Relaxed structures: Fm-3m AgBr(100) on Pm-3m SrTiO3(100)

1 cell of AgBr(100) on 1 of SrTiO3(100), with [01-1] along [010]; the film is strained by −3.9% and −3.9% in the plane and +4.1% along its normal. The learned potential PET-MAD placed the film on the substrate, for up to three pairs of terminations. DFT then relaxed up to 6 Å on each side of the interface, with the rest of the substrate held and the rest of the film rigid, and the same atoms of each slab alone.

The interface (8 Ag, 8 Br, 15 O, 5 Sr and 5 Ti atoms), relaxed in r2SCAN+rVV10:
41
Lattice="3.902 0 0 0 3.902 0 0 0 56" pbc="T T F"
O 1.948 1.948 7.279
Sr 0.004 0.002 7.488
O 3.901 1.949 9.225
Ti 1.952 1.952 9.18
O 1.95 3.9 9.224
Sr 0.002 0.001 11.233
O 1.95 1.949 11.191
O 1.951 0 13.126
O 0 1.951 13.126
Ti 1.951 1.951 13.126
Sr 0 0 15.077
O 1.951 1.951 15.077
O 1.951 0 17.028
O 0 1.951 17.028
Ti 1.951 1.951 17.028
Sr 0 0 18.979
O 1.951 1.951 18.979
O 0.01 1.942 20.921
Ti 1.929 1.972 20.915
O 1.961 3.892 20.921
Sr 3.874 0.025 22.922
O 1.97 1.933 22.873
O 0.034 1.926 24.775
Ti 1.883 2.011 24.758
O 1.978 3.871 24.775
Ag 0.014 3.887 26.844
Br 1.978 1.924 27.516
Br 0.022 3.87 30.387
Ag 1.972 1.921 30.541
Br 1.983 1.888 33.436
Ag 0.032 3.839 33.436
Ag 1.983 1.888 36.424
Br 0.032 3.839 36.424
Br 1.983 1.888 39.412
Ag 0.032 3.839 39.412
Ag 1.983 1.888 42.4
Br 0.032 3.839 42.4
Br 1.981 1.833 45.318
Ag 0.027 3.755 45.977
Ag 1.96 2.729 48.011
Br 0.011 0.723 48.71

The strained slab of Fm-3m AgBr(100) alone (8 Ag and 8 Br atoms), relaxed in r2SCAN+rVV10:
16
Lattice="3.902 0 0 0 3.902 0 0 0 35.84" pbc="T T F"
Br 1.203 1.881 7.161
Ag 3.094 3.833 7.844
Ag 2.073 1.875 9.917
Br 0.099 3.825 10.511
Br 1.991 1.861 13.444
Ag 0.04 3.812 13.444
Ag 1.991 1.861 16.432
Br 0.04 3.812 16.432
Br 1.991 1.861 19.42
Ag 0.04 3.812 19.42
Ag 1.991 1.861 22.408
Br 0.04 3.812 22.408
Br 1.989 1.805 25.326
Ag 0.035 3.727 25.986
Ag 1.968 2.702 28.02
Br 0.019 0.695 28.718

The interface (8 Ag, 8 Br, 15 O, 5 Sr and 5 Ti atoms), relaxed in r2SCAN+rVV10:
41
Lattice="3.902 0 0 0 3.902 0 0 0 56" pbc="T T F"
O 1.989 0.034 7.195
O 0.046 1.979 7.202
Ti 1.89 1.905 7.289
Sr 3.867 3.886 9.029
O 1.97 1.957 9.13
O 1.979 0.001 11.081
Ti 1.908 1.948 11.098
O 0.022 1.952 11.08
Sr 0 0 13.019
O 1.951 1.951 13.019
O 1.951 0 14.97
O 0 1.951 14.97
Ti 1.951 1.951 14.97
Sr 0 0 16.922
O 1.951 1.951 16.922
O 1.951 0 18.872
O 0 1.951 18.872
Ti 1.951 1.951 18.872
O 1.951 1.952 20.815
Sr 3.901 3.9 20.784
O 1.951 0.001 22.763
Ti 1.954 1.949 22.798
O 0 1.952 22.763
Sr 0.001 3.901 24.543
O 1.952 1.951 24.719
Ag 1.961 1.949 27.07
Br 0.01 3.9 27.627
Br 1.964 1.941 30.481
Ag 0.013 3.893 30.628
Ag 1.97 1.891 33.528
Br 0.018 3.842 33.528
Br 1.97 1.891 36.516
Ag 0.018 3.842 36.516
Ag 1.97 1.891 39.504
Br 0.018 3.842 39.504
Br 1.97 1.891 42.492
Ag 0.018 3.842 42.492
Br 0.016 3.786 45.41
Ag 1.965 1.806 46.069
Ag 3.898 0.781 48.103
Br 1.949 2.676 48.802
